Relaxed point defects in MgGa2Te4 (I-4)

Each is one defect in a periodic cell, named by the atoms that it adds and removes. Nearby atoms may have rearranged, and its site needn't be the most stable one. Unless it was free, the lattice is the bulk crystal's, which may come from another functional.

Te in place of one Mg atom (Ga16Mg7Te33, charge +2), loosely relaxed in r2SCAN+rVV10:
56
Lattice="-12.3364 0 0 0 -12.3364 0 -6.1682 -6.1682 11.7415" pbc="T T T"
Te -12.296 -0.028 0.024
Ga -3.123 -9.206 0.067
Ga -9.219 -3.131 0.055
Te -4.474 -10.81 1.618
Te -7.844 -7.698 1.613
Te -1.678 -7.685 1.615
Te -4.484 -4.659 1.622
Te -10.688 -4.619 1.63
Te -7.853 -1.531 1.609
Te -10.518 -10.655 1.724
Te -1.902 -1.612 1.75
Ga -6.149 -9.238 2.931
Ga -6.174 -3.097 2.924
Ga -12.398 -9.207 3.006
Ga -12.356 -3.104 2.993
Te -10.829 -13.714 4.239
Te -4.61 -13.749 4.24
Te -7.715 -4.762 4.246
Te -13.893 -10.944 4.268
Te -7.677 -10.92 4.268
Te -10.787 -7.577 4.274
Te -4.623 -7.553 4.251
Te -13.888 -4.79 4.295
Ga -6.171 -6.158 5.84
Mg -9.258 -3.063 5.829
Mg -15.414 -15.414 5.887
Ga -12.343 -12.331 5.883
Ga -6.141 -12.333 5.873
Mg -9.247 -9.268 5.888
Mg -3.085 -9.236 5.862
Ga -12.322 -6.172 5.885
Te -13.715 -13.887 7.494
Te -7.578 -13.883 7.469
Te -10.952 -10.789 7.487
Te -4.751 -10.784 7.491
Te -13.71 -7.732 7.486
Te -7.531 -7.724 7.465
Te -10.917 -4.609 7.475
Te -4.798 -4.611 7.464
Ga -9.261 -6.221 8.729
Ga -15.394 -6.127 8.7
Ga -15.398 -12.338 8.797
Ga -9.253 -12.323 8.784
Te -16.887 -7.99 9.967
Te -13.899 -16.837 10.115
Te -7.735 -16.733 10.062
Te -16.964 -13.998 10.117
Te -10.766 -14.043 10.102
Te -13.878 -10.65 10.138
Te -7.72 -10.639 10.123
Te -10.794 -7.827 10.122
Mg -12.341 -18.494 11.737
Ga -15.369 -15.342 11.678
Mg -12.318 -12.358 11.73
Mg -6.169 -12.321 11.729
Ga -9.323 -9.309 11.701

Te in place of one Mg atom (Ga16Mg7Te33, charge +1, atomic moments summing to 0.6 μB), relaxed in r2SCAN+rVV10:
56
Lattice="-12.3364 0 0 0 -12.3364 0 -6.1682 -6.1682 11.7415" pbc="T T T"
Te -11.936 -0.361 0.354
Te -4.489 -10.792 1.596
Te -7.823 -7.663 1.615
Te -1.718 -7.692 1.573
Te -10.715 -4.586 1.596
Te -4.497 -4.65 1.622
Te -7.882 -1.537 1.585
Te -1.922 -1.617 1.725
Te -10.452 -10.569 1.789
Ga -6.159 -9.241 2.93
Ga -6.189 -3.083 2.914
Ga -12.407 -9.181 2.959
Ga -12.417 -3.107 2.981
Te -10.858 -13.721 4.223
Te -4.629 -13.738 4.237
Te -13.898 -10.921 4.243
Te -7.67 -10.928 4.286
Te -10.812 -7.564 4.27
Te -4.644 -7.546 4.26
Te -13.904 -4.816 4.299
Te -7.725 -4.74 4.256
Mg -9.277 -15.381 5.84
Ga -12.358 -12.319 5.86
Ga -6.14 -12.334 5.893
Mg -9.249 -9.25 5.868
Mg -3.089 -9.226 5.853
Ga -12.315 -6.154 5.895
Ga -6.196 -6.156 5.859
Mg -3.098 -3.085 5.863
Te -13.732 -13.888 7.458
Te -7.574 -13.888 7.479
Te -10.95 -10.787 7.458
Te -4.739 -10.784 7.49
Te -13.714 -7.721 7.477
Te -7.569 -7.703 7.476
Te -10.925 -4.592 7.482
Te -4.807 -4.602 7.468
Ga -15.399 -6.119 8.699
Ga -15.388 -12.34 8.793
Ga -9.269 -12.334 8.772
Ga -9.237 -6.139 8.795
Te -16.86 -8.014 9.929
Te -13.915 -16.824 10.126
Te -7.689 -16.805 10.137
Te -16.967 -13.986 10.112
Te -10.787 -14.027 10.095
Te -13.831 -10.686 10.122
Te -7.75 -10.641 10.117
Te -10.809 -7.811 10.1
Mg -12.35 -18.496 11.738
Ga -9.269 -15.427 11.718
Ga -15.376 -15.308 11.694
Mg -12.294 -12.362 11.733
Mg -6.191 -12.32 11.724
Ga -15.371 -9.317 11.729
Ga -9.353 -9.292 11.688

Te in place of one Ga atom (Ga15Mg8Te33, charge +3), relaxed in r2SCAN+rVV10:
56
Lattice="-12.3364 0 0 0 -12.3364 0 -6.1682 -6.1682 11.7415" pbc="T T T"
Ga -3.05 -9.262 0.003
Ga -3.028 -3.098 0.007
Ga -9.385 -9.119 0.068
Mg -12.396 -6.101 0.149
Mg -6.15 -6.131 0.064
Te -7.833 -1.497 1.512
Te -10.602 -10.833 1.606
Te -4.488 -10.823 1.568
Te -7.855 -7.695 1.622
Te -10.601 -4.577 1.637
Te -4.437 -4.597 1.622
Te -1.689 -1.471 1.571
Te -1.725 -7.735 1.68
Ga -12.37 -3.057 2.84
Ga -6.198 -9.284 2.92
Ga -12.248 -9.212 2.855
Ga -6.116 -3.024 2.908
Te -10.658 -13.704 4.102
Te -13.906 -10.904 4.127
Te -4.644 -7.591 4.21
Te -7.704 -4.711 4.174
Te -4.599 -13.713 4.299
Te -7.698 -10.959 4.284
Te -10.786 -7.56 4.254
Te -13.845 -4.696 4.253
Mg -9.209 -9.219 5.844
Ga -6.216 -6.179 5.764
Ga -12.329 -6.141 5.831
Ga -6.156 -12.34 5.889
Mg -3.112 -9.223 5.885
Mg -9.198 -3.109 5.886
Mg -3.131 -3.142 5.904
Te -12.356 -12.404 5.958
Te -7.507 -7.73 7.43
Te -4.911 -4.608 7.406
Te -7.62 -13.818 7.492
Te -4.617 -10.941 7.478
Te -13.744 -7.662 7.457
Te -10.917 -4.639 7.46
Te -10.949 -10.54 7.712
Te -13.792 -14.483 8.054
Ga -15.556 -6.163 8.619
Ga -9.195 -6.189 8.709
Ga -9.184 -12.265 8.921
Ga -15.496 -12.538 8.989
Te -14.089 -16.667 10.007
Te -10.72 -7.956 10.01
Te -7.741 -16.828 10.099
Te -13.942 -10.756 10.136
Te -16.953 -7.823 10.09
Te -17.198 -14.044 10.248
Te -10.73 -13.943 10.206
Te -7.604 -10.586 10.158
Mg -12.26 -6.176 11.592
Mg -6.155 -18.471 11.685
Ga -15.427 -9.243 11.686

Te in place of one Ga atom (Ga15Mg8Te33, charge +1), relaxed in r2SCAN+rVV10:
56
Lattice="-12.3364 0 0 0 -12.3364 0 -6.1682 -6.1682 11.7415" pbc="T T T"
Mg -6.188 -6.131 0.01
Mg -6.164 -0.035 0.011
Te -10.489 -10.96 1.488
Te -4.5 -10.79 1.604
Te -7.854 -7.727 1.582
Te -1.751 -7.645 1.614
Te -10.645 -4.603 1.582
Te -4.472 -4.648 1.619
Te -1.696 -1.571 1.554
Te -7.844 -1.55 1.63
Ga -6.18 -9.249 2.942
Ga -12.35 -3.086 2.907
Ga -6.149 -3.097 2.988
Te -12.277 -9.329 3.088
Te -10.866 -13.718 4.255
Te -4.618 -13.72 4.29
Te -14.25 -11.237 4.307
Te -7.706 -10.906 4.296
Te -4.666 -7.568 4.283
Te -10.483 -7.211 4.326
Te -13.855 -4.757 4.273
Te -7.726 -4.763 4.289
Mg -15.404 -15.42 5.89
Mg -9.29 -15.389 5.863
Ga -12.456 -12.395 5.882
Ga -6.168 -12.317 5.895
Mg -3.142 -9.265 5.899
Mg -9.219 -9.185 5.906
Ga -6.197 -6.173 5.905
Ga -12.272 -6.087 5.893
Te -10.996 -10.779 7.389
Te -13.679 -7.734 7.406
Te -7.575 -13.884 7.464
Te -4.799 -10.794 7.537
Te -4.759 -4.631 7.471
Te -13.736 -13.937 7.571
Te -7.536 -7.703 7.565
Te -10.94 -4.555 7.551
Ga -9.291 -12.323 8.723
Ga -15.381 -6.191 8.733
Ga -15.437 -12.352 8.821
Ga -9.253 -6.141 8.822
Te -13.844 -16.865 10.102
Te -7.711 -16.782 10.147
Te -16.982 -14.046 10.141
Te -13.89 -10.654 10.116
Te -7.767 -10.68 10.114
Te -16.907 -7.849 10.104
Te -10.796 -7.844 10.113
Te -10.793 -13.965 10.152
Ga -15.358 -15.417 11.667
Ga -9.302 -15.43 11.722
Mg -18.481 -12.298 11.709
Ga -9.291 -9.274 11.715
Ga -15.396 -9.238 11.733
Mg -6.199 -6.225 11.667

Mg in place of one Te atom (Ga16Mg9Te31, charge +2), relaxed in r2SCAN+rVV10:
56
Lattice="-12.3364 0 0 0 -12.3364 0 -6.1682 -6.1682 11.7415" pbc="T T T"
Mg -0.039 -6.156 0.015
Ga -3.086 -9.197 0.05
Ga -9.399 -9.332 0.171
Te -7.837 -1.478 1.465
Te -4.481 -10.778 1.631
Te -7.924 -7.71 1.638
Te -10.656 -4.602 1.608
Te -4.577 -4.553 1.574
Te -1.762 -1.5 1.615
Te -1.46 -7.901 1.651
Mg -9.636 -11.747 2.509
Ga -11.931 -9.494 2.719
Ga -12.39 -3.08 2.846
Ga -6.141 -9.172 2.878
Ga -6.192 -3.021 2.981
Te -13.731 -10.914 4.171
Te -10.767 -7.568 4.208
Te -4.61 -7.526 4.212
Te -13.917 -4.732 4.189
Te -7.726 -4.714 4.249
Te -10.858 -13.727 4.269
Te -4.676 -13.657 4.258
Te -7.704 -10.749 4.364
Mg -3.087 -15.377 5.833
Mg -3.047 -9.27 5.764
Ga -12.407 -6.208 5.771
Ga -6.156 -6.131 5.827
Mg -9.256 -15.417 5.904
Ga -6.214 -12.363 5.916
Ga -12.396 -12.281 5.919
Mg -9.335 -9.119 5.989
Te -4.748 -10.791 7.437
Te -13.768 -7.715 7.441
Te -11.042 -4.637 7.417
Te -4.784 -4.572 7.431
Te -13.732 -13.904 7.498
Te -7.608 -13.867 7.516
Te -10.968 -10.778 7.513
Te -7.53 -7.645 7.489
Ga -15.431 -6.121 8.718
Ga -9.271 -6.111 8.741
Ga -15.465 -12.389 8.812
Ga -9.287 -12.309 8.842
Te -7.777 -16.721 10.088
Te -13.96 -10.643 10.096
Te -7.731 -10.632 10.143
Te -10.783 -7.815 10.06
Te -16.963 -7.747 10.148
Te -13.999 -16.802 10.216
Te -17.015 -14.067 10.207
Te -10.805 -13.983 10.194
Mg -12.247 -18.422 11.643
Mg -6.422 -6.238 11.563
Mg -12.424 -12.308 11.728
Ga -15.497 -9.26 11.692
Ga -9.299 -9.223 11.702

Mg in place of one Te atom (Ga16Mg9Te31, charge +4), loosely relaxed in r2SCAN+rVV10:
56
Lattice="-12.3364 0 0 0 -12.3364 0 -6.1682 -6.1682 11.7415" pbc="T T T"
Ga -3.18 -3.1 0.046
Te -7.62 -1.715 1.371
Te -1.747 -7.601 1.524
Te -1.708 -1.468 1.515
Te -7.908 -7.646 1.623
Te -4.478 -4.694 1.646
Te -10.6 -4.611 1.646
Te -4.437 -10.767 1.677
Ga -6.09 -9.124 2.845
Ga -12.446 -3.123 2.758
Ga -6.105 -3.193 3.03
Mg -9.018 -12.549 3.106
Ga -12.818 -8.856 3.347
Te -4.655 -13.699 4.211
Te -10.824 -7.514 4.232
Te -13.935 -4.727 4.192
Te -13.946 -10.948 4.265
Te -4.631 -7.499 4.282
Te -7.738 -4.78 4.305
Te -10.995 -13.849 4.392
Te -7.617 -10.663 4.448
Mg -3.088 -15.367 5.831
Ga -12.386 -6.056 5.831
Mg -9.217 -15.44 5.949
Ga -6.119 -12.382 5.922
Mg -3.164 -9.213 5.93
Ga -6.149 -6.118 5.914
Ga -12.388 -12.192 5.981
Mg -9.384 -9.106 6.027
Te -13.686 -7.687 7.418
Te -7.558 -13.862 7.503
Te -13.755 -13.844 7.466
Te -4.846 -10.757 7.506
Te -11.044 -4.521 7.458
Te -4.765 -4.549 7.477
Te -10.948 -10.747 7.573
Te -7.598 -7.599 7.558
Ga -15.448 -12.294 8.739
Ga -15.385 -6.121 8.658
Ga -9.226 -12.312 8.835
Ga -9.346 -6.006 8.764
Te -16.795 -7.851 10.021
Te -13.806 -16.878 10.094
Te -7.719 -16.762 10.112
Te -16.979 -14.029 10.069
Te -10.777 -14.004 10.126
Te -13.883 -10.676 10.079
Te -10.775 -7.819 10.083
Te -7.73 -10.62 10.204
Mg -6.931 -7.007 10.738
Ga -15.017 -15.058 11.342
Ga -15.47 -9.352 11.646
Mg -12.159 -18.423 11.701
Ga -9.275 -15.427 11.736
Mg -18.424 -12.298 11.739
Mg -12.32 -12.304 11.704

Mg in place of one Te atom (Ga16Mg9Te31, charge +1, atomic moments summing to 0.6 μB), relaxed in r2SCAN+rVV10:
56
Lattice="-12.3364 0 0 0 -12.3364 0 -6.1682 -6.1682 11.7415" pbc="T T T"
Mg -12.342 -6.243 0.039
Ga -3.072 -9.197 0.074
Ga -9.367 -9.615 0.175
Te -7.935 -7.766 1.548
Te -7.871 -1.432 1.482
Te -4.508 -10.78 1.615
Te -10.664 -4.584 1.601
Te -4.583 -4.527 1.57
Te -1.734 -1.477 1.589
Te -1.457 -7.941 1.696
Mg -9.745 -11.525 2.424
Ga -12.023 -9.649 2.846
Ga -6.155 -9.135 2.849
Ga -12.375 -3.047 2.853
Ga -6.227 -3.003 2.959
Te -10.862 -13.652 4.234
Te -10.815 -7.601 4.205
Te -4.609 -7.517 4.215
Te -13.898 -4.698 4.207
Te -7.744 -4.729 4.221
Te -4.695 -13.663 4.259
Te -13.907 -10.97 4.282
Te -7.71 -10.728 4.344
Mg -9.258 -15.376 5.835
Mg -3.088 -15.358 5.849
Mg -3.114 -9.253 5.833
Ga -12.369 -6.184 5.774
Ga -6.157 -6.118 5.818
Ga -12.431 -12.288 5.934
Ga -6.227 -12.344 5.912
Mg -9.339 -9.103 5.977
Te -13.742 -7.715 7.416
Te -10.979 -4.606 7.394
Te -4.771 -4.579 7.431
Te -13.726 -13.909 7.532
Te -7.61 -13.877 7.497
Te -10.964 -10.778 7.505
Te -4.779 -10.813 7.494
Te -7.524 -7.645 7.482
Ga -15.372 -6.113 8.706
Ga -9.243 -6.092 8.737
Ga -9.281 -12.313 8.832
Ga -15.477 -12.419 8.861
Te -10.757 -7.807 10.049
Te -13.873 -16.787 10.064
Te -7.756 -16.712 10.099
Te -13.956 -10.632 10.099
Te -16.939 -7.723 10.132
Te -10.784 -13.973 10.208
Te -7.718 -10.679 10.184
Te -16.944 -14.126 10.257
Mg -12.273 -18.427 11.612
Mg -6.344 -6.185 11.586
Mg -12.43 -12.31 11.738
Ga -15.486 -9.235 11.698
Ga -9.281 -9.217 11.698

Mg in place of one Te atom (Ga16Mg9Te31, charge +3, atomic moments summing to 0.5 μB), relaxed in r2SCAN+rVV10:
56
Lattice="-12.3364 0 0 0 -12.3364 0 -6.1682 -6.1682 11.7415" pbc="T T T"
Mg -12.311 -6.162 0.005
Ga -3.183 -3.12 0.02
Te -7.644 -1.699 1.396
Te -1.795 -7.554 1.516
Te -1.695 -1.498 1.49
Te -4.428 -10.756 1.635
Te -7.896 -7.659 1.61
Te -10.602 -4.628 1.604
Te -4.477 -4.677 1.666
Ga -6.082 -9.144 2.835
Ga -12.427 -3.14 2.751
Ga -6.106 -3.176 3.047
Mg -9.074 -12.528 3.119
Ga -13.188 -8.5 3.829
Te -4.633 -13.693 4.21
Te -13.947 -11.041 4.189
Te -10.756 -7.493 4.206
Te -13.883 -4.75 4.209
Te -4.631 -7.535 4.297
Te -7.735 -4.794 4.293
Te -11.002 -13.882 4.411
Te -7.614 -10.67 4.447
Mg -3.066 -15.381 5.813
Ga -12.249 -6.05 5.819
Ga -6.104 -12.377 5.92
Mg -3.095 -9.303 5.856
Ga -6.156 -6.144 5.912
Mg -9.205 -3.13 5.949
Ga -12.464 -12.201 5.957
Mg -9.392 -9.078 6.006
Te -13.656 -7.688 7.354
Te -13.773 -13.866 7.494
Te -7.548 -13.87 7.487
Te -10.954 -10.767 7.517
Te -4.833 -10.743 7.497
Te -4.746 -4.569 7.452
Te -11.025 -4.49 7.512
Te -7.601 -7.603 7.579
Ga -15.352 -6.148 8.615
Ga -15.467 -12.305 8.743
Ga -9.245 -12.319 8.803
Ga -9.336 -6.002 8.792
Te -16.77 -7.858 10.002
Te -13.813 -16.901 10.095
Te -7.703 -16.754 10.119
Te -16.994 -14.038 10.074
Te -10.788 -13.997 10.111
Te -13.871 -10.688 10.069
Te -10.793 -7.823 10.076
Te -7.743 -10.63 10.166
Mg -6.873 -6.968 10.755
Ga -15.011 -15.054 11.322
Ga -15.451 -9.355 11.638
Mg -12.168 -18.435 11.709
Ga -9.236 -15.369 11.738
Mg -12.299 -12.299 11.714

Ga in place of one Te atom (Ga17Mg8Te31, charge +1), relaxed in r2SCAN+rVV10:
56
Lattice="-12.3364 0 0 0 -12.3364 0 -6.1682 -6.1682 11.7415" pbc="T T T"
Mg -12.306 -6.21 0.02
Ga -3.143 -3.126 0.003
Mg -6.135 -0.03 0.032
Ga -3.091 -9.248 0.067
Ga -9.195 -3.154 0.05
Ga -10.689 -10.132 1.591
Te -7.86 -7.71 1.585
Te -4.508 -4.658 1.623
Te -10.652 -4.642 1.641
Te -7.843 -1.558 1.619
Te -1.74 -1.537 1.596
Te -4.489 -10.796 1.655
Te -1.636 -7.752 1.654
Ga -6.159 -9.207 2.937
Ga -6.183 -3.118 2.947
Ga -12.328 -3.046 2.9
Ga -12.436 -9.345 3.133
Te -10.833 -13.604 4.156
Te -7.76 -10.845 4.244
Te -13.872 -4.698 4.247
Te -4.68 -13.749 4.271
Te -10.849 -7.583 4.317
Te -4.625 -7.544 4.28
Te -7.717 -4.792 4.278
Te -13.989 -10.997 4.369
Mg -9.26 -15.326 5.748
Ga -6.225 -12.324 5.844
Mg -3.093 -15.391 5.89
Ga -12.349 -12.348 5.906
Mg -9.267 -9.216 5.942
Mg -3.127 -9.224 5.928
Ga -6.155 -6.152 5.895
Ga -12.35 -6.089 5.87
Te -7.581 -13.886 7.447
Te -13.683 -7.701 7.448
Te -10.916 -4.52 7.409
Te -13.723 -13.9 7.513
Te -10.948 -10.8 7.503
Te -4.83 -10.789 7.482
Te -7.561 -7.671 7.535
Te -4.759 -4.614 7.503
Ga -15.355 -6.15 8.741
Ga -9.253 -12.351 8.792
Ga -15.429 -12.317 8.767
Ga -9.276 -6.071 8.753
Te -13.755 -16.872 10.058
Te -7.71 -16.748 10.132
Te -16.893 -14.027 10.14
Te -13.872 -10.656 10.109
Te -16.785 -7.884 10.113
Te -10.759 -7.808 10.107
Te -10.758 -14.021 10.165
Te -7.733 -10.694 10.178
Mg -6.656 -6.721 11.142
Ga -15.264 -15.51 11.637
Mg -12.338 -12.336 11.717

Ga in place of one Te atom (Ga17Mg8Te31, charge +3), loosely relaxed in r2SCAN+rVV10:
56
Lattice="-12.3364 0 0 0 -12.3364 0 -6.1682 -6.1682 11.7415" pbc="T T T"
Mg -6.056 -12.346 0.026
Ga -3.161 -9.257 0.007
Ga -3.151 -3.105 0.027
Te -1.699 -7.66 1.531
Te -7.913 -7.698 1.644
Te -10.601 -4.61 1.634
Te -4.555 -4.608 1.641
Te -7.81 -1.558 1.553
Te -1.737 -1.533 1.627
Te -4.466 -10.789 1.671
Ga -9.726 -11.824 2.269
Ga -6.163 -9.234 2.918
Ga -12.332 -3.07 2.861
Ga -6.197 -3.11 3.028
Ga -12.722 -8.926 3.297
Te -4.671 -13.707 4.247
Te -13.903 -10.971 4.241
Te -10.796 -7.541 4.249
Te -13.864 -4.706 4.221
Te -10.803 -13.711 4.261
Te -7.76 -10.871 4.281
Te -4.674 -7.56 4.27
Te -7.754 -4.786 4.292
Mg -3.09 -15.387 5.839
Mg -9.227 -15.397 5.895
Ga -6.212 -12.383 5.878
Ga -12.306 -12.27 5.909
Mg -3.146 -9.242 5.891
Ga -12.36 -6.082 5.861
Ga -6.18 -6.141 5.896
Mg -9.293 -9.203 5.951
Te -13.729 -13.852 7.439
Te -13.712 -7.693 7.433
Te -7.58 -13.869 7.52
Te -10.94 -10.77 7.527
Te -4.848 -10.771 7.46
Te -7.583 -7.658 7.518
Te -4.771 -4.586 7.465
Te -10.994 -4.55 7.466
Ga -15.434 -12.293 8.711
Ga -15.41 -6.141 8.699
Ga -9.257 -12.326 8.845
Ga -9.305 -6.091 8.776
Te -13.797 -16.909 10.109
Te -7.75 -16.733 10.111
Te -16.95 -14.038 10.077
Te -10.83 -14.003 10.144
Te -13.896 -10.658 10.099
Te -16.845 -7.846 10.081
Te -10.787 -7.839 10.107
Te -7.733 -10.651 10.187
Mg -6.582 -6.587 11.262
Ga -15.033 -15.126 11.384
Mg -18.422 -12.301 11.734
Mg -12.359 -12.307 11.74
Ga -15.414 -9.29 11.716

Ga in place of one Te atom (Ga17Mg8Te31, charge -1), relaxed in r2SCAN+rVV10:
56
Lattice="-12.3364 0 0 0 -12.3364 0 -6.1682 -6.1682 11.7415" pbc="T T T"
Ga -3.03 -9.232 0.043
Ga -9.303 -9.404 0.184
Ga -11.047 -10.763 1.248
Te -4.479 -10.775 1.614
Te -7.822 -7.696 1.611
Te -4.523 -4.658 1.609
Te -10.666 -4.611 1.59
Te -1.77 -1.586 1.601
Te -7.857 -1.528 1.562
Te -1.634 -7.735 1.658
Ga -12.181 -9.374 2.916
Ga -6.136 -9.192 2.923
Ga -12.355 -3.064 2.902
Ga -6.192 -3.083 2.907
Te -4.665 -13.734 4.246
Te -10.851 -13.628 4.169
Te -7.719 -10.859 4.234
Te -13.928 -10.868 4.327
Te -10.813 -7.526 4.296
Te -4.612 -7.535 4.304
Te -13.856 -4.728 4.285
Te -7.719 -4.727 4.278
Mg -9.299 -15.331 5.801
Ga -6.209 -12.327 5.839
Mg -3.092 -15.391 5.874
Ga -12.399 -12.302 5.855
Mg -15.427 -9.216 5.939
Mg -9.262 -9.193 5.87
Ga -12.307 -6.126 5.892
Ga -6.166 -6.127 5.884
Te -13.727 -13.879 7.487
Te -7.575 -13.889 7.456
Te -10.923 -10.796 7.451
Te -4.803 -10.812 7.47
Te -13.71 -7.664 7.493
Te -7.564 -7.676 7.491
Te -10.919 -4.555 7.476
Te -4.758 -4.598 7.494
Ga -15.445 -12.352 8.802
Ga -9.252 -12.34 8.781
Ga -15.381 -6.123 8.829
Ga -9.248 -6.113 8.795
Te -16.906 -7.92 10.034
Te -13.866 -16.779 10.136
Te -10.743 -14.022 10.148
Te -13.871 -10.673 10.11
Te -7.734 -10.668 10.143
Te -10.785 -7.818 10.12
Te -7.694 -16.848 10.177
Te -16.893 -14.017 10.193
Mg -12.333 -18.462 11.713
Mg -12.345 -12.37 11.721
Mg -6.175 -12.381 11.739
Ga -15.409 -9.271 11.71
Ga -9.309 -9.294 11.731
Mg -6.196 -6.399 11.693

Ga in place of one Te atom (Ga17Mg8Te31, charge -3), loosely relaxed in r2SCAN+rVV10:
56
Lattice="-12.3364 0 0 0 -12.3364 0 -6.1682 -6.1682 11.7415" pbc="T T T"
Ga -9.358 -9.321 0.133
Ga -3.044 -9.263 0.056
Ga -3.046 -3.115 0.06
Mg -12.053 -12.397 0.275
Te -7.855 -7.489 1.395
Te -7.855 -1.59 1.545
Te -4.613 -10.752 1.6
Te -1.638 -7.742 1.648
Te -10.682 -4.641 1.566
Te -1.67 -1.541 1.643
Ga -10.469 -10.848 1.657
Te -4.403 -4.638 1.723
Ga -6.495 -9.223 2.738
Ga -12.069 -9.355 2.805
Ga -12.357 -3.119 2.95
Ga -6.149 -3.051 2.958
Te -8.434 -10.854 3.577
Te -4.836 -7.759 4.25
Te -10.812 -13.805 4.301
Te -4.836 -13.628 4.322
Te -13.845 -10.87 4.263
Te -10.854 -7.44 4.33
Te -7.738 -4.739 4.258
Te -13.891 -4.706 4.384
Ga -6.571 -11.858 5.748
Mg -9.288 -9.248 5.71
Mg -3.191 -15.257 5.846
Ga -12.38 -12.327 5.84
Ga -6.211 -6.185 5.835
Mg -3.12 -9.302 5.881
Mg -9.209 -15.405 5.965
Ga -12.313 -6.091 5.974
Te -10.871 -10.828 7.416
Te -7.568 -7.785 7.43
Te -4.786 -4.645 7.425
Te -13.687 -13.905 7.477
Te -7.515 -13.869 7.483
Te -4.647 -10.864 7.514
Te -13.774 -7.692 7.455
Te -10.848 -4.623 7.608
Ga -9.218 -12.408 8.761
Ga -15.302 -12.288 8.844
Ga -15.433 -6.159 8.811
Ga -9.158 -6.218 8.866
Te -13.909 -16.809 10.089
Te -16.846 -13.974 10.122
Te -7.733 -10.686 10.141
Te -13.734 -10.574 10.138
Te -16.98 -7.87 10.107
Te -10.744 -14.021 10.17
Te -10.747 -7.875 10.182
Te -7.624 -16.951 10.316
Mg -6.17 -12.417 11.699
Mg -12.176 -12.24 11.728
Ga -15.416 -9.286 11.679
Mg -12.381 -6.156 11.675

Ga in place of one Te atom (Ga17Mg8Te31, charge +2, atomic moments summing to 0.6 μB), relaxed in r2SCAN+rVV10:
56
Lattice="-12.3364 0 0 0 -12.3364 0 -6.1682 -6.1682 11.7415" pbc="T T T"
Mg -6.244 -6.192 0
Ga -9.342 -9.524 0.153
Te -1.76 -7.587 1.513
Te -7.755 -1.545 1.484
Te -4.47 -10.789 1.639
Te -7.91 -7.768 1.602
Te -10.619 -4.595 1.607
Te -4.54 -4.639 1.607
Te -1.737 -1.53 1.606
Ga -9.575 -11.691 2.177
Ga -6.149 -9.179 2.886
Ga -12.333 -3.058 2.86
Ga -6.168 -3.11 2.983
Ga -12.786 -8.849 3.308
Te -10.812 -13.674 4.224
Te -4.657 -13.715 4.239
Te -13.918 -10.936 4.236
Te -10.804 -7.517 4.223
Te -13.868 -4.694 4.231
Te -7.702 -10.846 4.293
Te -4.63 -7.55 4.272
Te -7.736 -4.762 4.27
Mg -9.248 -15.385 5.863
Mg -3.089 -15.379 5.863
Ga -6.193 -12.399 5.889
Ga -12.327 -12.263 5.895
Mg -3.167 -9.253 5.925
Mg -9.297 -9.191 5.916
Ga -12.361 -6.089 5.863
Ga -6.154 -6.129 5.87
Te -13.713 -13.854 7.449
Te -13.712 -7.703 7.428
Te -7.583 -13.894 7.505
Te -10.94 -10.756 7.506
Te -4.812 -10.843 7.497
Te -7.565 -7.663 7.475
Te -10.977 -4.567 7.468
Te -4.758 -4.592 7.473
Ga -15.343 -6.103 8.74
Ga -15.44 -12.39 8.84
Ga -9.247 -12.32 8.816
Ga -9.265 -6.111 8.763
Te -13.853 -16.778 10.112
Te -7.732 -16.733 10.109
Te -10.82 -13.988 10.121
Te -13.889 -10.654 10.098
Te -7.718 -10.631 10.144
Te -16.861 -7.816 10.073
Te -10.765 -7.835 10.085
Te -16.917 -14.096 10.207
Mg -6.477 -6.462 11.382
Mg -12.244 -18.436 11.638
Ga -9.325 -15.41 11.737
Mg -18.421 -12.314 11.681
Ga -15.422 -9.274 11.693
Ga -9.307 -9.28 11.734

Ga in place of one Te atom (Ga17Mg8Te31, charge -2, atomic moments summing to 0.4 μB), loosely relaxed in r2SCAN+rVV10:
56
Lattice="-12.3364 0 0 0 -12.3364 0 -6.1682 -6.1682 11.7415" pbc="T T T"
Ga -3.019 -9.211 0.03
Mg -0.022 -6.218 0.018
Ga -3.097 -3.105 0.017
Mg -12.213 -0.078 0.133
Ga -9.379 -9.469 0.238
Te -7.835 -7.638 1.516
Te -4.529 -10.742 1.577
Te -4.485 -4.664 1.613
Te -10.67 -4.604 1.596
Te -1.725 -1.555 1.623
Te -7.91 -1.49 1.582
Ga -10.535 -11.102 1.66
Te -1.635 -7.75 1.68
Ga -12.077 -9.474 2.745
Ga -6.234 -9.172 2.853
Ga -12.349 -3.064 2.935
Ga -6.219 -3.085 2.859
Te -7.85 -10.875 4.114
Te -4.711 -13.711 4.201
Te -10.839 -7.506 4.238
Te -7.749 -4.744 4.247
Te -10.83 -13.709 4.273
Te -13.896 -10.894 4.271
Te -4.669 -7.576 4.268
Te -13.868 -4.709 4.316
Ga -6.263 -12.252 5.77
Mg -9.307 -9.172 5.804
Mg -9.268 -15.393 5.873
Mg -3.128 -15.341 5.862
Ga -12.421 -12.314 5.859
Mg -3.08 -9.247 5.862
Ga -12.292 -6.137 5.882
Ga -6.194 -6.138 5.852
Te -7.55 -13.854 7.438
Te -10.918 -10.795 7.431
Te -4.804 -10.787 7.43
Te -13.766 -13.857 7.512
Te -13.737 -7.683 7.457
Te -7.592 -7.691 7.462
Te -10.904 -4.598 7.518
Te -4.774 -4.611 7.458
Ga -15.481 -12.316 8.844
Ga -9.232 -12.321 8.766
Ga -15.397 -6.133 8.808
Ga -9.228 -6.139 8.857
Te -13.906 -16.771 10.103
Te -10.731 -14.009 10.119
Te -7.716 -10.654 10.144
Te -13.89 -10.607 10.127
Te -16.968 -7.858 10.062
Te -7.643 -16.872 10.233
Te -16.891 -14.013 10.234
Te -10.794 -7.836 10.165
Mg -12.388 -18.448 11.693
Mg -12.317 -12.323 11.683
Ga -15.457 -9.22 11.715
